Relaxed surfaces of BaN18Ti18 (P4/mmm)

Miller indices refer to the conventional cell with roughly a = 4.2 Å, c = 22.8 Å. A slab's termination, or an adsorbate's site, needn't be the most stable one. Unless it was free, the lattice is the bulk crystal's, which may come from another functional.

A (001) slab (1 Ba, 18 N and 18 Ti atoms), relaxed in r2SCAN with the first 24 atoms held:
37
Lattice="4.2164 0 0 0 4.2164 0 0 0 35.7881" pbc="T T F"
Ti 0 0 12.976
N 2.108 0 12.954
N 0 2.108 12.954
Ti 2.108 2.108 13.001
N 0 0 15.105
Ti 2.108 0 15.056
Ti 0 2.108 15.056
N 2.108 2.108 15.103
Ti 0 0 17.237
N 2.108 0 17.186
N 0 2.108 17.186
Ti 2.108 2.108 17.221
N 0 0 19.318
Ti 2.108 0 19.318
Ti 0 2.108 19.318
N 2.108 2.108 19.318
Ti 0 0 21.399
N 2.108 0 21.45
N 0 2.108 21.45
Ti 2.108 2.108 21.415
N 0 0 23.531
N 2.108 2.108 23.533
Ti 2.108 0 23.58
Ti 0 2.108 23.58
Ba 0 0 7.965
N 0 0 10.716
N 2.108 2.108 10.791
Ti 2.108 0 10.976
Ti 0 2.108 10.976
Ti 0 0 25.647
Ti 2.108 2.108 25.638
N 2.108 0 25.683
N 0 2.108 25.683
Ti 2.108 0 27.661
Ti 0 2.108 27.661
N 0 0 27.839
N 2.108 2.108 27.834

A (001) slab (2 Ba, 36 N and 36 Ti atoms), relaxed in r2SCAN:
74
Lattice="4.2164 0 0 0 8.4328 0 0 0 38.6362" pbc="T T F"
Ba 0 0 8.028
N 0 0 10.702
N 2.108 2.125 10.788
N 0 4.216 10.804
N 2.108 6.308 10.788
Ti 2.108 0 10.938
Ti 0 2.162 10.984
Ti 2.108 4.216 10.987
Ti 0 6.271 10.984
Ti 0 0 12.947
N 2.108 0 12.936
N 0 2.11 12.958
Ti 2.108 2.08 12.998
Ti 0 4.216 13.008
N 2.108 4.216 12.963
N 0 6.323 12.958
Ti 2.108 6.353 12.998
N 0 0 15.095
Ti 2.108 0 15.053
Ti 0 2.113 15.054
N 2.108 2.109 15.103
N 0 4.216 15.113
Ti 2.108 4.216 15.059
Ti 0 6.32 15.054
N 2.108 6.323 15.103
Ti 0 0 17.235
N 2.108 0 17.185
N 0 2.106 17.185
Ti 2.108 2.104 17.22
Ti 0 4.216 17.231
N 2.108 4.216 17.19
N 0 6.327 17.185
Ti 2.108 6.329 17.22
N 0 0 19.318
Ti 2.108 0 19.315
Ti 0 2.108 19.318
N 2.108 2.108 19.318
N 0 4.216 19.318
Ti 2.108 4.216 19.322
Ti 0 6.325 19.318
N 2.108 6.325 19.318
Ti 0 0 21.406
N 2.108 0 21.447
Ti 2.108 2.113 21.416
Ti 0 4.216 21.401
Ti 2.108 6.32 21.416
N 0 2.111 21.451
N 2.108 4.216 21.452
N 0 6.322 21.451
N 0 0 23.523
N 2.108 2.107 23.534
N 0 4.216 23.542
N 2.108 6.326 23.534
Ti 2.108 0 23.577
Ti 0 2.104 23.582
Ti 2.108 4.216 23.584
Ti 0 6.329 23.582
Ti 0 0 25.628
Ti 2.108 2.136 25.638
Ti 2.108 6.297 25.638
N 2.108 0 25.674
N 0 2.106 25.678
Ti 0 4.216 25.69
N 2.108 4.216 25.701
N 0 6.327 25.678
Ti 2.108 0 27.65
Ti 0 2.054 27.652
Ti 2.108 4.216 27.698
Ti 0 6.379 27.652
N 0 0 27.832
N 2.108 2.092 27.848
N 2.108 6.341 27.848
N 0 4.216 27.935
Ba 0 4.216 30.608
